Relaxed surfaces of Ti2NiAl3 (P63/mmc)

Miller indices refer to the conventional cell with roughly a = 5.1 Å, c = 7.8 Å. A slab's termination, or an adsorbate's site, needn't be the most stable one. Unless it was free, the lattice is the bulk crystal's, which may come from another functional.

A (20-21) slab (30 Al, 10 Ni and 20 Ti atoms, net moment 24.4 μB), relaxed in r2SCAN with the first 20 atoms held:
60
Lattice="5.1211 0 0 2.5606 16.2769 0 0 0 24.8721" pbc="T T F"
Ni 5.121 15.068 10.55
Al 2.561 4.847 10.721
Al 3.835 12.983 10.732
Al 6.408 12.983 10.732
Ti 2.561 10.403 10.766
Ti 5.121 6.233 11.121
Ni 2.561 2.559 11.617
Ti 2.561 15.161 12.113
Al 2.561 0.27 12.513
Al 3.847 8.412 12.503
Al 6.395 8.412 12.503
Ti 5.121 10.991 12.469
Ni 2.561 6.326 12.684
Ti 5.121 1.66 12.899
Al 1.274 4.24 12.865
Al 3.847 4.24 12.865
Al 2.561 12.381 12.855
Ti 5.121 13.767 13.255
Ni 2.561 10.093 13.751
Ti 5.121 6.419 14.247
Al 5.121 1.213 7.99
Ni 5.121 3.54 8.094
Ti 5.121 16.214 8.136
Al 3.83 9.488 8.181
Al 6.413 9.488 8.181
Al 5.121 13.53 8.422
Al 1.282 5.507 8.481
Al 3.839 5.507 8.481
Ti 2.561 12.003 8.48
Ti 2.561 2.814 8.683
Ni 5.121 7.495 8.774
Ti 2.561 14.9 9.064
Ni 5.121 11.294 9.419
Ti 2.561 7.556 9.989
Al 1.265 0.886 10.356
Al 3.856 0.886 10.356
Ti 5.121 3.436 10.37
Al 5.121 9.113 10.418
Ti 2.561 2.244 14.604
Al 2.561 7.797 14.673
Al 3.83 15.936 14.668
Al 6.412 15.936 14.668
Ni 2.561 13.855 14.812
Al 5.121 3.555 14.972
Ti 5.121 9.224 15.046
Al 3.865 11.777 14.989
Al 6.377 11.777 14.989
Ti 2.561 5.062 15.377
Ni 5.121 1.354 15.972
Ti 5.121 14.002 16.328
Ti 2.561 9.848 16.539
Ni 5.121 5.194 16.622
Al 1.276 7.208 16.85
Al 3.845 7.208 16.85
Ti 2.561 0.642 16.901
Al 2.561 15.357 16.971
Al 1.291 3.172 17.201
Al 3.83 3.172 17.201
Al 5.121 11.193 17.256
Ti 2.561 12.636 17.253

A (20-21) slab (60 Al, 20 Ni and 40 Ti atoms, net moment 48.7 μB), relaxed in r2SCAN:
120
Lattice="10.2423 0 0 2.5606 16.2769 0 0 0 25.3681" pbc="T T F"
Al 10.243 1.204 7.97
Al 5.121 1.451 8.084
Ni 10.243 3.531 8.097
Ti 5.173 16.248 8.112
Ti 10.19 16.251 8.111
Al 3.832 9.48 8.197
Al 6.41 9.478 8.196
Al 8.951 9.483 8.185
Al 11.533 9.485 8.186
Al 1.294 5.51 8.42
Al 8.949 5.511 8.42
Al 5.124 13.543 8.406
Al 10.24 13.549 8.404
Al 3.855 5.449 8.516
Al 6.388 5.449 8.516
Ti 2.561 11.998 8.485
Ti 7.682 11.997 8.481
Ti 2.509 2.807 8.724
Ti 7.733 2.807 8.725
Ni 5.121 7.464 8.775
Ni 10.243 7.49 8.773
Ti 2.563 14.89 9.042
Ti 7.68 14.922 9.052
Ni 5.125 11.288 9.416
Ni 10.239 11.297 9.412
Ti 2.548 7.579 10.001
Ti 7.694 7.58 10.001
Al 1.263 0.857 10.339
Al 8.98 0.858 10.34
Ti 5.121 3.441 10.291
Al 3.86 0.896 10.357
Al 6.382 0.897 10.358
Ti 10.242 3.42 10.367
Al 5.121 9.102 10.436
Al 10.243 9.119 10.431
Ni 5.132 15.065 10.555
Ni 10.231 15.067 10.554
Al 2.556 4.851 10.662
Al 7.686 4.851 10.662
Al 3.855 12.985 10.715
Al 6.391 12.983 10.714
Al 8.971 12.987 10.712
Al 11.51 12.989 10.713
Ti 2.56 10.403 10.788
Ti 7.682 10.403 10.786
Ti 5.121 6.231 11.084
Ti 10.243 6.246 11.082
Ni 2.538 2.562 11.587
Ni 7.704 2.563 11.587
Ti 2.561 15.165 12.111
Ti 7.681 15.17 12.109
Al 2.559 0.272 12.507
Al 7.683 0.273 12.507
Al 3.848 8.408 12.544
Al 6.395 8.408 12.545
Al 8.966 8.395 12.529
Al 11.518 8.395 12.529
Ti 5.121 10.996 12.514
Ti 10.242 11.008 12.509
Ni 2.57 6.326 12.684
Ni 7.672 6.326 12.684
Al 3.848 4.243 12.823
Al 6.395 4.244 12.824
Al 1.276 4.257 12.839
Al 8.966 4.257 12.839
Ti 10.242 1.644 12.859
Ti 5.121 1.655 12.855
Al 2.559 12.379 12.861
Al 7.683 12.38 12.861
Ti 5.122 13.759 13.259
Ti 10.242 13.763 13.257
Ni 2.539 10.089 13.781
Ni 7.704 10.089 13.781
Ti 5.121 6.42 14.284
Ti 10.242 6.406 14.286
Ti 2.56 2.248 14.582
Ti 7.682 2.249 14.58
Al 2.556 7.8 14.706
Al 7.686 7.801 14.706
Al 3.831 15.942 14.656
Al 6.412 15.945 14.654
Al 8.948 15.944 14.653
Al 11.535 15.94 14.655
Ni 2.572 13.861 14.814
Ni 7.671 13.863 14.813
Al 5.121 3.549 14.932
Al 10.242 3.533 14.937
Ti 10.242 9.232 15.001
Al 3.861 11.755 15.01
Al 6.382 11.755 15.011
Al 8.979 11.794 15.029
Al 11.505 11.794 15.028
Ti 5.121 9.211 15.077
Ti 2.548 5.072 15.367
Ti 7.694 5.073 15.367
Ni 5.118 1.363 15.952
Ni 10.246 1.354 15.956
Ti 5.123 14.007 16.316
Ti 10.24 14.039 16.326
Ni 5.122 5.188 16.593
Ni 10.242 5.161 16.595
Ti 2.51 9.844 16.643
Ti 7.733 9.845 16.644
Ti 2.56 0.654 16.887
Ti 7.682 0.653 16.883
Al 1.293 7.141 16.948
Al 8.948 7.141 16.948
Al 3.854 7.202 16.852
Al 6.388 7.203 16.852
Al 2.563 15.38 16.964
Al 7.679 15.385 16.962
Al 1.291 3.169 17.183
Al 3.832 3.173 17.172
Al 6.41 3.171 17.171
Al 8.951 3.167 17.182
Ni 10.242 9.121 17.271
Al 5.121 11.201 17.284
Ti 2.612 12.678 17.257
Ti 7.63 12.68 17.256
Al 10.242 11.447 17.398
